Relaxed point defects in AsCd2I3Cs2 (P-4m2)

Each is one defect in a periodic cell, named by the atoms that it adds and removes. Nearby atoms may have rearranged, and its site needn't be the most stable one. Unless it was free, the lattice is the bulk crystal's, which may come from another functional.

One As vacancy (As5Cd12Cs12I18, charge +3), relaxed in r2SCAN+rVV10:
47
Lattice="4.5815 -9.163 0 9.163 9.163 0 0 4.5815 15.1259" pbc="T T T"
As 4.579 4.58 0.018
As 4.657 0.017 0.294
As 9.079 -0.019 0.299
Cd 4.609 -2.386 1.164
Cd 9.142 2.385 1.168
Cd 9.145 -2.382 1.269
Cd 4.61 2.379 1.267
Cd 4.588 -6.096 1.604
Cd 9.158 6.097 1.601
I 2.26 -2.313 3.148
I 6.822 -2.395 3.193
I 2.203 2.219 3.174
I 11.484 2.321 3.156
I 6.921 2.397 3.193
I 6.962 6.938 3.177
Cs 4.615 0.003 5.325
Cs 9.132 -0.002 5.328
Cs 4.575 4.583 5.345
Cs 9.166 9.166 5.43
Cs 4.582 -4.56 5.505
Cs 9.178 4.568 5.488
I 6.869 2.272 7.543
I 6.86 6.897 7.534
I 2.31 -2.258 7.576
I 6.885 -2.25 7.57
I 2.311 2.274 7.557
I 11.448 2.261 7.581
Cs 4.619 4.59 9.628
Cs 4.592 -4.581 9.671
Cs 9.123 4.578 9.66
Cs 4.601 0.048 9.753
Cs 9.166 0.005 9.777
Cs 9.152 9.121 9.766
I 6.823 -2.338 11.937
I 11.515 2.347 11.943
I 2.234 2.376 11.929
I 11.525 6.783 11.937
I 6.891 2.38 11.976
I 6.856 6.782 11.976
Cd 3.074 4.603 13.499
Cd 10.672 4.563 13.512
Cd 2.287 -0.002 13.847
Cd 6.995 0.043 13.821
Cd 6.743 9.12 13.819
Cd 6.869 4.581 14.074
As 4.624 0.092 14.82
As 9.114 9.068 14.82

One As vacancy (As5Cd12Cs12I18, charge +1), relaxed in r2SCAN+rVV10:
47
Lattice="4.5815 -9.163 0 9.163 9.163 0 0 4.5815 15.1259" pbc="T T T"
As 4.501 -5.021 0
As 9.117 5.006 0.038
As 9.244 0.194 0.236
As 4.792 -0.181 0.328
Cd 4.379 -7.571 0.892
Cd 8.976 7.565 0.878
Cd 4.524 -2.695 1.176
Cd 9.143 -2.24 1.186
Cd 4.53 2.305 1.156
Cd 9.138 2.654 1.193
I 2.099 2.145 2.941
I 2.142 -2.211 2.966
I 11.476 2.272 3.119
I 6.91 6.944 3.113
I 6.828 -2.361 3.17
I 6.832 2.36 3.171
Cs 4.529 -4.603 5.236
Cs 4.523 -0.012 5.199
Cs 9.134 0.018 5.258
Cs 4.545 4.578 5.254
Cs 9.175 4.614 5.273
Cs 9.135 9.158 5.375
I 6.869 -2.267 7.547
I 2.287 2.279 7.513
I 6.883 2.275 7.551
I 11.437 2.273 7.6
I 6.873 6.886 7.563
I 11.442 6.879 7.554
Cs 4.647 4.575 9.646
Cs 4.57 -4.574 9.687
Cs 4.589 -0.016 9.79
Cs 9.183 0.038 9.874
Cs 9.161 4.586 9.854
Cs 9.149 9.139 9.887
I 2.299 2.34 11.928
I 6.869 -2.44 11.967
I 6.826 2.292 12.047
I 11.546 2.503 12.133
I 11.514 6.78 12.079
I 6.834 6.854 12.051
Cd 3.113 4.529 13.602
Cd 6.793 -0.053 14.028
Cd 2.221 0.009 14.019
Cd 6.857 9.219 13.993
Cd 7.014 4.574 14.082
Cd 11.596 4.646 14.273
As 9.119 0.031 15.117

One As vacancy (As5Cd12Cs12I18, charge -1), relaxed in r2SCAN+rVV10:
47
Lattice="4.5815 -9.163 0 9.163 9.163 0 0 4.5815 15.1259" pbc="T T T"
As 4.592 -4.604 0.039
As 4.556 -0.006 0.008
As 9.195 4.538 -0.001
As 4.602 4.595 0.012
Cd 4.942 -7.137 0.562
Cd 8.783 6.989 0.702
Cd 4.545 -2.3 1.152
Cd 9.148 -2.253 1.154
Cd 4.596 2.295 1.175
Cd 9.188 2.273 1.186
I 2.137 -2.186 2.994
I 11.599 2.151 2.988
I 6.855 -2.284 3.201
I 2.338 2.319 3.221
I 6.899 2.307 3.222
I 6.798 6.81 3.268
Cs 4.51 -4.582 5.125
Cs 9.234 4.578 5.183
Cs 4.555 -0.017 5.274
Cs 9.187 0.022 5.273
Cs 9.163 9.155 5.304
Cs 4.559 4.573 5.366
I 2.3 -2.289 7.54
I 6.836 -2.286 7.54
I 11.471 2.316 7.502
I 2.262 2.279 7.619
I 6.868 2.297 7.577
I 6.91 6.875 7.596
Cs 4.572 -4.564 9.81
Cs 9.178 0.019 9.762
Cs 4.509 0.055 9.933
Cs 4.528 4.574 9.871
Cs 9.22 4.601 9.863
Cs 9.25 9.147 9.965
I 6.921 -2.208 11.879
I 11.438 2.233 11.892
I 6.893 2.326 11.924
I 6.84 6.84 11.92
I 11.555 6.783 12.069
I 2.17 2.496 12.182
Cd 2.324 -0.014 13.959
Cd 6.879 0.042 13.979
Cd 6.858 4.582 13.981
Cd 6.898 9.13 13.957
Cd 2.08 4.966 14.37
Cd 11.711 4.12 14.566
As 9.193 4.614 15.073

One As vacancy (As5Cd12Cs12I18, charge +2, atomic moments summing to 0.5 μB), relaxed in r2SCAN+rVV10:
47
Lattice="4.5815 -9.163 0 9.163 9.163 0 0 4.5815 15.1259" pbc="T T T"
As 4.5 -4.981 0.04
As 9.119 -4.544 0.078
As 9.104 4.966 0.137
As 9.261 0.18 0.17
As 4.81 -0.171 0.294
Cd 4.387 -7.557 0.943
Cd 8.978 7.581 0.939
Cd 4.514 -2.638 1.206
Cd 9.137 -2.189 1.239
Cd 4.548 2.273 1.197
Cd 9.122 2.566 1.245
I 2.104 -2.204 2.933
I 2.078 2.129 2.912
I 11.469 2.283 3.119
I 6.91 6.948 3.116
I 6.811 -2.373 3.166
I 6.818 2.353 3.186
Cs 4.512 -0.019 5.221
Cs 4.528 -4.607 5.273
Cs 9.132 0.018 5.285
Cs 4.551 4.586 5.285
Cs 9.169 4.613 5.307
Cs 9.123 9.162 5.397
I 6.86 -2.275 7.535
I 2.285 2.282 7.505
I 6.879 2.286 7.54
I 11.438 2.288 7.602
I 6.873 6.88 7.562
I 11.442 6.874 7.55
Cs 4.635 4.574 9.626
Cs 4.581 -4.574 9.675
Cs 4.586 -0.014 9.724
Cs 9.176 0.027 9.785
Cs 9.176 4.583 9.836
Cs 9.156 9.146 9.808
I 2.291 2.317 11.941
I 6.875 -2.411 11.98
I 6.855 2.265 12.026
I 6.849 6.889 12.04
I 11.549 6.799 12.111
I 11.586 2.483 12.169
Cd 3.111 4.534 13.587
Cd 2.164 -0.016 13.92
Cd 6.796 -0.031 13.94
Cd 6.832 9.21 13.898
Cd 7.023 4.564 14.044
Cd 11.667 4.636 14.328
